Relaxed structures from a DFT study of Ag at the coincidence interface of Mo(001) with TiN(001)

They can include metastable forms and reference structures, such as a clean host or a free molecule. Learned potentials proposed many of the starting structures, and made any amorphous part.

A periodic cell (AgMo73N36Ti36), relaxed in r2SCAN with the first 26 atoms held:
146
Lattice="6.3013 6.3013 0 -6.3013 6.3013 0 -0.3913 -0.3913 23.6406" pbc="T T T"
Ti 0.128 2.231 19.224
N -2.032 6.373 19.151
Ti 2.118 4.221 19.257
N -4.114 4.291 19.339
Ti 0.077 6.375 19.267
Ti -2.03 8.482 19.267
Ti 2.101 8.51 19.252
Ti 0.106 10.506 19.252
Ti -2.035 4.213 19.351
N 0.045 4.298 19.352
N 4.235 4.281 19.358
N 2.178 6.338 19.358
Ti -4.191 6.37 19.351
Ti 4.269 6.372 19.354
N 0.043 8.448 19.354
N -4.107 8.45 19.352
N 0.029 0.049 19.465
N -2.054 2.132 19.465
Mo -3.588 4.816 21.495
Mo -0.289 4.812 21.5
Mo 2.977 5.08 21.509
Mo -3.592 8.115 21.5
Mo -0.277 8.128 21.508
Mo -0.518 1.585 21.584
Mo 3.044 7.966 21.555
Mo -0.438 11.449 21.555
Mo 0.067 2.169 0.993
Mo -3.089 5.316 0.983
Mo 0.053 5.319 0.974
Mo 3.193 5.296 0.984
Mo -3.084 8.457 0.976
Mo 0.047 8.452 0.98
Mo 3.19 8.467 0.997
Mo 0.063 11.595 0.997
Mo -1.522 3.742 2.531
Mo 1.632 3.734 2.523
Mo -4.664 6.882 2.531
Mo -1.519 6.885 2.507
Mo 1.623 6.881 2.526
Mo -1.522 10.027 2.526
Mo 1.628 10.032 2.535
Mo 4.779 6.882 2.578
Mo 0.055 2.16 4.122
Mo -3.097 5.308 4.146
Mo 0.053 5.317 4.133
Mo 3.202 5.305 4.146
Mo -3.088 8.458 4.135
Mo 3.195 8.459 4.143
Mo 0.054 11.599 4.141
Mo 0.052 8.457 4.158
Mo -1.53 3.74 5.679
Mo 1.638 3.741 5.677
Mo -4.666 6.874 5.678
Mo -1.52 6.886 5.697
Mo 1.628 6.885 5.701
Mo 4.768 6.873 5.694
Mo -1.52 10.033 5.702
Mo 1.625 10.03 5.704
Mo 0.055 2.158 7.194
Mo -3.096 5.308 7.297
Mo 0.054 5.348 7.288
Mo 3.204 5.306 7.293
Mo -3.056 8.459 7.288
Mo 0.052 8.456 7.315
Mo 3.165 8.458 7.287
Mo 0.055 11.569 7.288
Mo -1.399 3.613 8.746
Mo 1.511 3.613 8.747
Mo -4.793 7.004 8.746
Mo 4.902 7.005 8.751
Mo -1.616 6.788 8.865
Mo 1.725 6.787 8.864
Mo -1.618 10.131 8.867
Mo 1.727 10.128 8.862
Ag 0.053 8.459 10.244
Mo 0.056 2.156 10.572
Mo 0.06 5.652 10.62
Mo -2.756 8.462 10.616
Mo 2.856 8.458 10.626
Mo 0.058 11.262 10.625
Mo -2.177 4.385 11.002
Mo 2.287 4.392 11.003
Mo -4.019 6.227 11.003
Mo 4.13 6.232 11.01
N 0.057 6.333 12.796
N -2.072 8.461 12.793
N 2.185 8.459 12.811
N 0.055 10.59 12.812
N 0.054 2.157 12.896
Ti 0.057 8.461 12.871
Ti 0.055 0.111 12.976
Ti -1.993 2.159 12.976
Ti 2.105 2.162 12.98
Ti -4.203 4.201 12.999
Ti 0.059 4.206 12.978
N -2.046 4.261 13.022
N 2.159 4.262 13.03
N -4.144 6.359 13.022
Ti -1.986 6.418 12.985
Ti 2.101 6.416 12.997
N 4.257 6.36 13.036
Ti -1.988 10.505 12.995
Ti -2.044 4.257 15.046
Ti -4.148 6.36 15.046
N -2.045 6.36 15.039
Ti 0.06 6.366 15.034
Ti -2.036 8.465 15.034
N 0.058 8.462 15.005
N -2.05 2.16 15.087
Ti 0.056 2.159 15.128
N -4.142 4.262 15.068
N 0.056 4.266 15.075
Ti 2.157 4.26 15.066
N 4.259 4.263 15.069
N -6.245 6.355 15.088
N 2.16 6.362 15.069
Ti 4.26 6.362 15.066
N -4.138 8.459 15.075
Ti 2.151 8.462 15.059
Ti 0.056 10.556 15.059
Ti 0.04 0.058 17.249
Ti -2.046 2.143 17.249
N 0.056 2.16 17.191
N -2.045 4.249 17.206
Ti -4.126 4.279 17.186
Ti 0.039 4.281 17.2
N 2.159 4.262 17.184
Ti 4.258 4.289 17.206
N -4.155 6.36 17.206
Ti -2.051 6.353 17.188
N 0.064 6.363 17.176
Ti 2.185 6.362 17.204
N 4.262 6.366 17.226
Ti -4.124 8.443 17.199
N -2.042 8.47 17.176
Ti 0.045 8.45 17.16
N 2.16 8.463 17.179
N 0.058 10.564 17.178
Mo -1.913 6.492 22.945
Mo 1.241 3.344 22.992
Mo -1.91 3.366 23.029
Mo -5.04 6.495 23.028
Mo 1.22 6.497 22.988
Mo -1.906 9.626 22.989
Mo 1.231 9.633 22.998
Mo 4.383 6.487 23.177

A periodic cell (AgMo73N36Ti36), relaxed in r2SCAN with the first 26 atoms held:
146
Lattice="6.3013 6.3013 0 -6.3013 6.3013 0 -0.3913 -0.3913 23.6406" pbc="T T T"
Ti 0.128 2.231 19.224
N -2.032 6.373 19.151
Ti 2.118 4.221 19.257
N -4.114 4.291 19.339
Ti 0.077 6.375 19.267
Ti -2.03 8.482 19.267
Ti 2.101 8.51 19.252
Ti 0.106 10.506 19.252
Ti -2.035 4.213 19.351
N 0.045 4.298 19.352
N 4.235 4.281 19.358
N 2.178 6.338 19.358
Ti -4.191 6.37 19.351
Ti 4.269 6.372 19.354
N 0.043 8.448 19.354
N -4.107 8.45 19.352
N 0.029 0.049 19.465
N -2.054 2.132 19.465
Mo -3.588 4.816 21.495
Mo -0.289 4.812 21.5
Mo 2.977 5.08 21.509
Mo -3.592 8.115 21.5
Mo -0.277 8.128 21.508
Mo -0.518 1.585 21.584
Mo 3.044 7.966 21.555
Mo -0.438 11.449 21.555
Mo 0.068 2.159 0.985
Mo -3.088 5.306 0.97
Mo 0.054 5.31 0.968
Mo 3.194 5.285 0.972
Mo -3.082 8.447 0.969
Mo 0.047 8.44 0.968
Mo 3.19 8.457 0.99
Mo 0.065 11.583 0.987
Mo -1.522 3.726 2.519
Mo 1.634 3.718 2.511
Mo -4.663 6.865 2.519
Mo -1.518 6.869 2.499
Mo 1.624 6.866 2.517
Mo -1.521 10.011 2.516
Mo 1.629 10.017 2.525
Mo 4.781 6.866 2.567
Mo 0.057 2.14 4.101
Mo -3.095 5.287 4.117
Mo 0.055 5.294 4.129
Mo 3.205 5.284 4.118
Mo -3.088 8.437 4.122
Mo 0.054 8.438 4.126
Mo 3.198 8.438 4.131
Mo 0.056 11.58 4.124
Mo -1.527 3.716 5.656
Mo 1.637 3.718 5.655
Mo -4.667 6.851 5.656
Mo -1.522 6.853 5.678
Mo 1.633 6.852 5.681
Mo 4.773 6.85 5.671
Mo -1.52 10.012 5.681
Mo 1.63 10.009 5.684
Mo 0.056 2.124 7.17
Mo 0.053 8.417 7.243
Mo -3.098 5.28 7.269
Mo 0.056 5.309 7.274
Mo 3.209 5.278 7.266
Mo -3.055 8.429 7.266
Mo 3.166 8.429 7.266
Mo 0.055 11.531 7.26
Mo -1.438 3.545 8.726
Mo 1.55 3.544 8.728
Mo -4.81 6.957 8.732
Mo 4.923 6.959 8.738
Mo -1.669 6.748 8.828
Mo 1.78 6.745 8.826
Mo -1.573 10.059 8.856
Mo 1.683 10.057 8.853
Mo 0.055 8.32 9.992
Ag 0.056 5.337 10.416
Mo 0.057 2.099 10.523
Mo -2.64 8.442 10.692
Mo 2.752 8.437 10.692
Mo 0.059 11.091 10.697
Mo -2.378 4.326 10.957
Mo 2.492 4.332 10.96
Mo -4.072 6.229 11.002
Mo 4.187 6.232 11.009
Ti 0.06 8.5 12.674
N -2.056 8.459 12.849
N 0.056 2.183 12.875
N 2.174 8.458 12.863
N 0.057 10.584 12.869
Ti 0.057 0.128 12.993
Ti -1.98 2.175 12.987
Ti 2.093 2.178 12.99
Ti -4.185 4.211 13.019
N -2.039 4.279 12.986
Ti 0.061 4.273 12.982
N 2.158 4.28 12.996
N -4.15 6.371 13.024
Ti -1.947 6.404 12.979
N 0.06 6.402 13.004
Ti 2.068 6.404 12.988
N 4.267 6.371 13.037
Ti -2.001 10.516 13.017
Ti -2.036 4.268 15.036
Ti -4.151 6.372 15.046
N -2.045 6.368 15.04
Ti -2.018 8.466 15.041
N 0.06 8.479 15.037
N 0.058 0.062 15.095
N -2.051 2.171 15.087
Ti 0.058 2.17 15.118
N 2.169 2.169 15.073
N -4.136 4.269 15.078
N 0.057 4.275 15.064
Ti 2.152 4.27 15.055
N 4.255 4.27 15.079
Ti 0.063 6.396 15.098
N 2.163 6.37 15.07
Ti 4.266 6.376 15.066
Ti 2.135 8.465 15.066
Ti 0.059 10.553 15.082
Ti 0.04 0.062 17.247
Ti -2.047 2.148 17.243
N 0.056 2.165 17.189
Ti -4.122 4.284 17.188
N -2.044 4.253 17.206
Ti 0.038 4.282 17.2
N 2.158 4.266 17.183
Ti 4.258 4.294 17.203
N -4.155 6.366 17.209
Ti -2.053 6.358 17.193
N 0.065 6.371 17.203
Ti 2.189 6.366 17.211
N 4.263 6.371 17.228
Ti -4.123 8.449 17.193
N -2.041 8.474 17.182
Ti 0.046 8.456 17.203
N 2.161 8.467 17.183
N 0.059 10.569 17.185
Mo -1.912 6.485 22.941
Mo 1.24 3.339 22.985
Mo -1.908 3.363 23.024
Mo -5.037 6.49 23.022
Mo 1.221 6.491 22.982
Mo -1.907 9.621 22.983
Mo 1.233 9.628 22.994
Mo 4.383 6.481 23.173

A periodic cell (AgMo73N36Ti36), relaxed in r2SCAN with the first 26 atoms held:
146
Lattice="6.3013 6.3013 0 -6.3013 6.3013 0 -0.3913 -0.3913 23.6406" pbc="T T T"
Ti 0.128 2.231 19.224
N -2.032 6.373 19.151
Ti 2.118 4.221 19.257
N -4.114 4.291 19.339
Ti 0.077 6.375 19.267
Ti -2.03 8.482 19.267
Ti 2.101 8.51 19.252
Ti 0.106 10.506 19.252
Ti -2.035 4.213 19.351
N 0.045 4.298 19.352
N 4.235 4.281 19.358
N 2.178 6.338 19.358
Ti -4.191 6.37 19.351
Ti 4.269 6.372 19.354
N 0.043 8.448 19.354
N -4.107 8.45 19.352
N 0.029 0.049 19.465
N -2.054 2.132 19.465
Mo -3.588 4.816 21.495
Mo -0.289 4.812 21.5
Mo 2.977 5.08 21.509
Mo -3.592 8.115 21.5
Mo -0.277 8.128 21.508
Mo -0.518 1.585 21.584
Mo 3.044 7.966 21.555
Mo -0.438 11.449 21.555
Mo 0.081 2.171 0.984
Mo -3.075 5.318 0.971
Mo 0.066 5.321 0.968
Mo 3.206 5.296 0.972
Mo -3.069 8.458 0.967
Mo 0.061 8.452 0.969
Mo 3.203 8.469 0.992
Mo 0.077 11.596 0.99
Mo -1.502 3.745 2.52
Mo 1.652 3.736 2.511
Mo -4.644 6.885 2.519
Mo -1.5 6.887 2.5
Mo 1.643 6.884 2.517
Mo -1.502 10.029 2.517
Mo 1.648 10.036 2.526
Mo 4.799 6.883 2.567
Mo 0.08 2.162 4.101
Mo -3.071 5.311 4.118
Mo 0.079 5.319 4.122
Mo 3.228 5.307 4.117
Mo -3.064 8.46 4.117
Mo 0.078 8.46 4.127
Mo 3.223 8.462 4.139
Mo 0.08 11.603 4.13
Mo -1.5 3.741 5.657
Mo 1.665 3.741 5.655
Mo -4.638 6.88 5.656
Mo -1.493 6.885 5.678
Mo 1.666 6.883 5.683
Mo 4.798 6.877 5.673
Mo -1.494 10.038 5.681
Mo 1.664 10.037 5.686
Mo 0.093 2.161 7.168
Mo 0.095 8.46 7.244
Mo -3.061 5.316 7.269
Mo 3.238 5.305 7.265
Mo 0.089 5.351 7.267
Mo -3.013 8.462 7.261
Mo 3.209 8.461 7.273
Mo 0.089 11.573 7.266
Mo 1.559 3.595 8.733
Mo -1.326 3.654 8.727
Mo -4.741 7.028 8.731
Mo 4.977 6.967 8.73
Mo 1.772 6.731 8.829
Mo 1.777 10.194 8.829
Mo -1.537 6.837 8.861
Mo -1.542 10.09 8.858
Mo 0.209 8.465 9.984
Ag 3.18 8.46 10.409
Mo 0.107 2.154 10.527
Mo 0.085 5.763 10.692
Mo -2.587 8.468 10.685
Mo 0.076 11.161 10.695
Mo 2.289 4.336 11.003
Mo -2.115 4.59 10.956
Mo 4.19 6.034 10.968
Mo -4.016 6.287 11.002
Ti 0.025 8.465 12.666
N 0.062 6.348 12.847
N -2.063 8.463 12.849
N 0.03 2.159 12.878
N 0.059 10.578 12.863
Ti 0.042 0.126 12.987
Ti -2.06 2.162 12.976
Ti 2.091 2.164 12.996
Ti -4.186 4.168 12.988
Ti 0.044 4.196 12.989
N -2.06 4.259 12.986
N 2.15 4.256 13.033
N -4.153 6.369 13.024
Ti -1.993 6.405 13.005
N 4.242 6.366 13.002
Ti 2.117 6.454 12.99
N 2.122 8.459 13.023
Ti -1.995 10.523 13.018
Ti -2.052 4.252 15.034
Ti -4.158 6.365 15.046
N -2.05 6.355 15.048
Ti 0.058 6.385 15.041
N 0.043 8.464 15.038
N 0.048 0.052 15.088
N -2.057 2.161 15.077
Ti 0.05 2.162 15.118
N 2.158 2.159 15.081
N -4.149 4.265 15.069
N 0.046 4.273 15.075
Ti 2.144 4.256 15.065
N 4.254 4.27 15.078
N 2.153 6.362 15.07
Ti 4.251 6.37 15.055
Ti -2.032 8.466 15.056
Ti 2.121 8.465 15.118
Ti 0.057 10.541 15.066
Ti 0.035 0.058 17.243
N 0.051 2.161 17.189
N -2.048 4.249 17.205
Ti -4.128 4.283 17.192
Ti 0.033 4.281 17.194
N 2.154 4.263 17.187
Ti 4.254 4.29 17.204
N -4.16 6.361 17.21
Ti -2.057 6.353 17.188
N 0.061 6.363 17.181
Ti 2.182 6.362 17.209
N 4.259 6.368 17.224
Ti -4.128 8.442 17.197
N -2.046 8.47 17.182
Ti 0.039 8.451 17.203
N 2.154 8.463 17.206
N 0.054 10.565 17.183
Ti -2.047 2.144 17.251
Mo -1.906 6.493 22.943
Mo 1.249 3.346 22.986
Mo -1.903 3.368 23.023
Mo -5.032 6.497 23.022
Mo 1.227 6.498 22.983
Mo -1.9 9.628 22.985
Mo 1.239 9.636 22.995
Mo 4.388 6.488 23.172

A periodic cell (AgMo73N36Ti36), relaxed in r2SCAN with the first 26 atoms held:
146
Lattice="6.3013 6.3013 0 -6.3013 6.3013 0 -0.3913 -0.3913 23.6406" pbc="T T T"
Ti 0.128 2.231 19.224
N -2.032 6.373 19.151
Ti 2.118 4.221 19.257
N -4.114 4.291 19.339
Ti 0.077 6.375 19.267
Ti -2.03 8.482 19.267
Ti 2.101 8.51 19.252
Ti 0.106 10.506 19.252
Ti -2.035 4.213 19.351
N 0.045 4.298 19.352
N 4.235 4.281 19.358
N 2.178 6.338 19.358
Ti -4.191 6.37 19.351
Ti 4.269 6.372 19.354
N 0.043 8.448 19.354
N -4.107 8.45 19.352
N 0.029 0.049 19.465
N -2.054 2.132 19.465
Mo -3.588 4.816 21.495
Mo -0.289 4.812 21.5
Mo 2.977 5.08 21.509
Mo -3.592 8.115 21.5
Mo -0.277 8.128 21.508
Mo -0.518 1.585 21.584
Mo 3.044 7.966 21.555
Mo -0.438 11.449 21.555
Mo 0.068 2.172 0.982
Mo -3.087 5.319 0.974
Mo 0.055 5.323 0.967
Mo 3.194 5.297 0.975
Mo -3.081 8.459 0.969
Mo 0.048 8.453 0.968
Mo 3.191 8.47 0.99
Mo 0.065 11.596 0.989
Mo -1.521 3.746 2.516
Mo 1.636 3.739 2.507
Mo -4.661 6.883 2.516
Mo -1.517 6.887 2.503
Mo 1.624 6.885 2.522
Mo -1.519 10.029 2.521
Mo 1.631 10.035 2.53
Mo 4.779 6.882 2.564
Mo 0.058 2.163 4.098
Mo -3.093 5.311 4.126
Mo 0.056 5.321 4.116
Mo 3.206 5.309 4.127
Mo -3.085 8.462 4.117
Mo 0.056 8.461 4.126
Mo 3.197 8.462 4.125
Mo 0.057 11.602 4.125
Mo 1.641 3.746 5.646
Mo -4.663 6.878 5.649
Mo -1.526 3.744 5.651
Mo -1.521 6.885 5.691
Mo 1.637 6.884 5.694
Mo 4.772 6.877 5.667
Mo -1.521 10.041 5.695
Mo 1.634 10.039 5.697
Mo 0.058 2.162 7.152
Mo 0.055 8.46 7.239
Mo -3.091 5.313 7.281
Mo 0.058 5.343 7.274
Mo 3.209 5.31 7.277
Mo -3.062 8.463 7.273
Mo 3.177 8.462 7.274
Mo 0.058 11.583 7.274
Mo -1.393 3.614 8.693
Mo 1.513 3.615 8.689
Mo -4.791 7.01 8.691
Mo 4.905 7.01 8.697
Mo -1.598 6.807 8.873
Mo 1.715 6.802 8.87
Mo -1.604 10.121 8.872
Mo 1.72 10.122 8.866
Mo 0.064 8.469 9.978
Mo 0.062 5.654 10.596
Mo -2.762 8.465 10.587
Mo 2.869 8.46 10.592
Mo 0.057 11.278 10.588
Ag 0.066 2.167 10.715
Mo -2.2 4.412 10.978
Mo 2.311 4.419 10.983
Mo -3.994 6.202 10.979
Mo 4.105 6.207 10.988
Ti 0.06 8.462 12.566
N 0.058 6.348 12.822
N -2.057 8.462 12.818
N 2.173 8.459 12.837
N 0.056 10.576 12.838
Ti 0.057 0.117 13.004
Ti -1.986 2.16 13.005
N 0.053 2.156 13.044
Ti 2.099 2.162 13.007
Ti -4.209 4.195 13.005
Ti 0.059 4.201 13.007
N -2.045 4.263 13
N 2.161 4.264 13.01
N -4.142 6.36 13
Ti -1.978 6.427 12.991
Ti 2.096 6.426 13.007
N 4.257 6.359 13.014
Ti -1.978 10.499 13.004
Ti -2.039 4.256 15.043
Ti -4.149 6.363 15.043
N -2.045 6.359 15.037
Ti 0.06 6.39 15.045
Ti -2.013 8.465 15.045
N 0.059 8.463 15.034
N -2.057 2.16 15.097
N -4.14 4.264 15.067
N 0.056 4.277 15.084
Ti 2.153 4.255 15.06
N 4.259 4.265 15.068
N -6.244 6.348 15.097
N 2.162 6.362 15.068
Ti 4.265 6.366 15.062
N -4.127 8.46 15.083
Ti 2.13 8.464 15.072
Ti 0.058 10.534 15.072
Ti 0.057 2.161 15.171
Ti 0.042 0.053 17.245
Ti -2.051 2.144 17.245
N 0.056 2.16 17.214
Ti -4.125 4.279 17.177
N -2.045 4.251 17.21
Ti 0.038 4.288 17.196
N 2.16 4.263 17.187
Ti 4.26 4.287 17.196
N -4.154 6.36 17.21
Ti -2.05 6.355 17.184
N 0.065 6.366 17.181
Ti 2.183 6.363 17.196
N 4.261 6.365 17.229
Ti -4.118 8.442 17.195
Ti 0.045 8.449 17.203
N -2.039 8.47 17.18
N 2.158 8.464 17.184
N 0.059 10.562 17.184
Mo -1.912 6.493 22.944
Mo 1.241 3.345 22.985
Mo -1.91 3.368 23.023
Mo -5.037 6.496 23.022
Mo 1.222 6.498 22.986
Mo -1.907 9.628 22.986
Mo 1.232 9.637 22.997
Mo 4.384 6.488 23.172

A periodic cell (AgMo73N36Ti36), relaxed in r2SCAN with the first 26 atoms held:
146
Lattice="6.3013 6.3013 0 -6.3013 6.3013 0 -0.3913 -0.3913 23.6406" pbc="T T T"
Ti 0.128 2.231 19.224
N -2.032 6.373 19.151
Ti 2.118 4.221 19.257
N -4.114 4.291 19.339
Ti 0.077 6.375 19.267
Ti -2.03 8.482 19.267
Ti 2.101 8.51 19.252
Ti 0.106 10.506 19.252
Ti -2.035 4.213 19.351
N 0.045 4.298 19.352
N 4.235 4.281 19.358
N 2.178 6.338 19.358
Ti -4.191 6.37 19.351
Ti 4.269 6.372 19.354
N 0.043 8.448 19.354
N -4.107 8.45 19.352
N 0.029 0.049 19.465
N -2.054 2.132 19.465
Mo -3.588 4.816 21.495
Mo -0.289 4.812 21.5
Mo 2.977 5.08 21.509
Mo -3.592 8.115 21.5
Mo -0.277 8.128 21.508
Mo -0.518 1.585 21.584
Mo 3.044 7.966 21.555
Mo -0.438 11.449 21.555
Mo 0.065 2.175 0.982
Mo -3.091 5.321 0.969
Mo 0.052 5.325 0.964
Mo 3.19 5.3 0.97
Mo -3.085 8.462 0.965
Mo 0.044 8.456 0.968
Mo 3.187 8.471 0.986
Mo 0.061 11.598 0.986
Mo -1.524 3.747 2.514
Mo 1.629 3.742 2.507
Mo -4.666 6.888 2.505
Mo -1.521 6.892 2.495
Mo 1.62 6.888 2.515
Mo -1.525 10.033 2.509
Mo 1.625 10.038 2.522
Mo 4.776 6.888 2.562
Mo 0.051 2.168 4.099
Mo -3.097 5.314 4.115
Mo 0.048 5.326 4.116
Mo 3.195 5.318 4.114
Mo -3.093 8.469 4.114
Mo 0.05 8.463 4.128
Mo 3.191 8.469 4.126
Mo 0.05 11.607 4.122
Mo -1.534 3.748 5.649
Mo -4.671 6.885 5.628
Mo 1.636 3.751 5.651
Mo -1.529 6.891 5.669
Mo 1.627 6.891 5.685
Mo 4.764 6.88 5.668
Mo -1.526 10.044 5.67
Mo 1.625 10.044 5.676
Mo 0.04 2.178 7.17
Mo 3.192 5.323 7.245
Mo -3.092 5.311 7.258
Mo 0.047 5.361 7.268
Mo -3.083 8.454 7.261
Mo 0.046 8.468 7.259
Mo 3.158 8.47 7.27
Mo 0.064 11.602 7.261
Mo -4.79 7.009 8.626
Mo -1.419 3.639 8.728
Mo 1.502 3.613 8.744
Mo 4.909 7.016 8.749
Mo -1.607 6.807 8.838
Mo -1.624 10.146 8.786
Mo 1.714 10.127 8.835
Mo 1.748 6.77 8.875
Mo 0.118 8.4 10.03
Mo -0.016 2.224 10.522
Mo 0.022 5.717 10.656
Mo 2.803 8.503 10.655
Mo -2.452 8.658 10.741
Mo -0.127 10.973 10.742
Ag -4.09 6.316 10.937
Mo -2.151 4.365 10.97
Mo 2.304 4.377 10.995
Mo 4.145 6.214 11
Ti 0.066 8.461 12.642
N 0.052 6.339 12.845
N 0.066 2.146 12.872
N -2.046 8.456 12.883
N 2.183 8.467 12.861
N 0.063 10.569 12.897
Ti 0.087 0.1 12.992
Ti 2.116 2.132 13
Ti -1.98 2.164 12.969
Ti 0.056 4.195 12.973
Ti -4.185 4.259 13.009
N -2.049 4.268 13.017
N 2.15 4.267 13.032
Ti -2.038 6.403 12.998
Ti 2.103 6.42 13.003
N 4.255 6.371 13.036
Ti -1.997 10.518 13.004
N -4.151 6.367 13.134
Ti -2.044 4.259 15.047
N -2.036 6.359 15.045
Ti 0.063 6.376 15.043
Ti -2.019 8.465 15.039
N 0.065 8.459 15.027
N -2.048 2.161 15.087
Ti 0.058 2.16 15.111
N -4.14 4.255 15.072
N 0.056 4.268 15.075
Ti 2.156 4.261 15.067
N 4.262 4.262 15.082
N -6.247 6.353 15.095
Ti -4.136 6.35 15.124
N 2.159 6.364 15.068
Ti 4.259 6.366 15.068
N -4.133 8.464 15.081
Ti 2.145 8.463 15.069
Ti 0.057 10.54 15.062
Ti -2.046 2.142 17.25
N 0.057 2.16 17.191
N -2.041 4.247 17.21
Ti -4.122 4.272 17.196
Ti 0.039 4.281 17.199
N 2.159 4.262 17.185
Ti 4.259 4.292 17.22
N -4.155 6.361 17.234
Ti -2.041 6.353 17.194
N 0.067 6.365 17.182
Ti 2.185 6.362 17.199
N 4.262 6.367 17.227
Ti -4.122 8.446 17.199
Ti 0.049 8.449 17.203
N -2.037 8.471 17.182
N 2.159 8.461 17.183
N 0.059 10.56 17.184
Ti 0.035 0.056 17.252
Mo -1.915 6.494 22.939
Mo 1.24 3.346 22.984
Mo -1.912 3.37 23.021
Mo -5.039 6.498 23.019
Mo 1.221 6.499 22.984
Mo -1.908 9.629 22.983
Mo 1.231 9.639 22.992
Mo 4.381 6.489 23.171

A slab (AgMo73N36Ti36), relaxed in r2SCAN with the first 26 atoms held:
146
Lattice="6.3013 6.3013 0 -6.3013 6.3013 0 0 0 35.49" pbc="T T F"
Ti 0.128 2.231 12.841
N -2.032 6.373 12.768
Ti 2.118 4.221 12.874
Ti 0.077 6.375 12.884
Ti -2.03 8.482 12.884
Ti 2.101 8.51 12.869
Ti 0.106 10.506 12.869
Ti -2.035 4.213 12.968
N -4.114 4.291 12.956
N 0.045 4.298 12.969
N 4.235 4.281 12.975
N 2.178 6.338 12.975
Ti -4.191 6.37 12.968
Ti 4.269 6.372 12.971
N 0.043 8.448 12.971
N -4.107 8.45 12.969
N 0.029 0.049 13.082
N -2.054 2.132 13.082
Mo -3.588 4.816 15.112
Mo -0.289 4.812 15.117
Mo 2.977 5.08 15.126
Mo -3.592 8.115 15.117
Mo -0.277 8.128 15.126
Mo -0.518 1.585 15.201
Mo 3.044 7.966 15.172
Mo -0.438 11.449 15.172
N 0.052 2.156 6.526
N -2.043 4.259 6.495
N 2.16 4.264 6.509
N -4.146 6.362 6.495
N 0.057 6.361 6.499
N 4.257 6.362 6.512
N -2.044 8.463 6.498
N 2.162 8.458 6.517
N 0.053 10.567 6.517
Ti 0.056 0.06 6.684
Ti -2.044 2.161 6.684
Ti 2.158 2.159 6.675
Ti -4.143 4.262 6.677
Ti 0.054 4.263 6.675
Ti 4.256 4.261 6.678
Ti -2.044 6.361 6.652
Ti 2.158 6.36 6.679
Ti 0.056 8.46 6.673
N -2.045 6.361 8.646
N 0.056 0.06 8.691
N -2.043 2.16 8.691
Ti 0.06 2.164 8.717
N 2.158 2.157 8.674
N -4.142 4.264 8.68
Ti -2.045 4.257 8.668
N 0.053 4.262 8.674
Ti 2.15 4.254 8.69
N 4.259 4.261 8.678
Ti -4.149 6.361 8.668
Ti 0.061 6.362 8.677
N 2.157 6.363 8.679
Ti 4.259 6.363 8.692
Ti -2.043 8.465 8.676
N 0.055 8.46 8.669
Ti 2.152 8.468 8.701
Ti 0.062 10.557 8.701
Ti 0.039 0.058 10.832
Ti -2.046 2.143 10.833
N 0.057 2.161 10.809
N -2.043 4.249 10.832
Ti -4.121 4.285 10.791
Ti 0.038 4.279 10.782
N 2.155 4.259 10.807
Ti 4.254 4.294 10.808
Ti -2.058 6.348 10.799
N -4.156 6.362 10.831
N 0.064 6.363 10.81
Ti 2.191 6.358 10.807
Ti -4.126 8.443 10.782
N -2.042 8.47 10.81
Ti 0.046 8.452 10.77
N 2.158 8.463 10.813
N 0.058 10.563 10.813
N 4.263 6.367 10.853
Mo 1.243 3.347 16.613
Mo -1.914 6.492 16.563
Mo 1.224 6.499 16.614
Mo -1.906 9.629 16.613
Mo 1.233 9.638 16.626
Mo -1.908 3.367 16.654
Mo -5.04 6.498 16.655
Mo 4.384 6.488 16.807
Mo -3.48 4.926 18.233
Mo -0.337 4.931 18.23
Mo 2.803 4.907 18.235
Mo -3.475 8.069 18.23
Mo -0.343 8.062 18.228
Mo 2.797 8.08 18.247
Mo -0.325 11.202 18.248
Mo -0.324 1.78 18.257
Mo 1.24 3.346 19.794
Mo -1.911 3.353 19.808
Mo -5.053 6.495 19.81
Mo -1.909 6.496 19.77
Mo 1.232 6.492 19.793
Mo -1.915 9.638 19.794
Mo 1.239 9.645 19.81
Mo 4.39 6.494 19.855
Mo -0.335 1.771 21.39
Mo -3.486 4.92 21.376
Mo -0.336 4.922 21.38
Mo 2.813 4.919 21.385
Mo -3.485 8.072 21.38
Mo -0.338 8.068 21.377
Mo 2.814 8.071 21.385
Mo -0.334 11.219 21.383
Mo 1.24 3.344 22.938
Mo -1.912 6.495 22.945
Mo -1.913 3.344 22.966
Mo -5.063 6.492 22.975
Mo 1.24 6.5 22.967
Mo 4.39 6.495 22.973
Mo -1.909 9.647 22.961
Mo 1.239 9.645 22.982
Mo -0.343 1.764 24.527
Mo -3.494 4.908 24.51
Mo -0.346 4.935 24.525
Mo 2.824 4.932 24.524
Mo -3.477 8.063 24.527
Mo -0.328 8.076 24.523
Mo 2.805 8.079 24.519
Mo -0.327 11.209 24.512
Mo -1.934 3.341 26.134
Mo 1.239 3.358 26.062
Mo -5.061 6.468 26.148
Mo -1.919 6.482 26.122
Mo 4.393 6.486 26.137
Mo -1.886 9.642 26.131
Mo 1.241 6.531 26.155
Mo 1.242 9.665 26.204
Mo -3.446 4.956 27.534
Mo -0.505 7.948 27.545
Mo 2.951 7.979 27.533
Mo -0.372 11.254 27.533
Mo -0.291 1.893 27.597
Mo -0.249 4.881 27.591
Mo 2.734 4.862 27.591
Mo -3.513 8.193 27.598
Mo 1.243 3.32 28.988
Ag -5.057 6.527 29.333
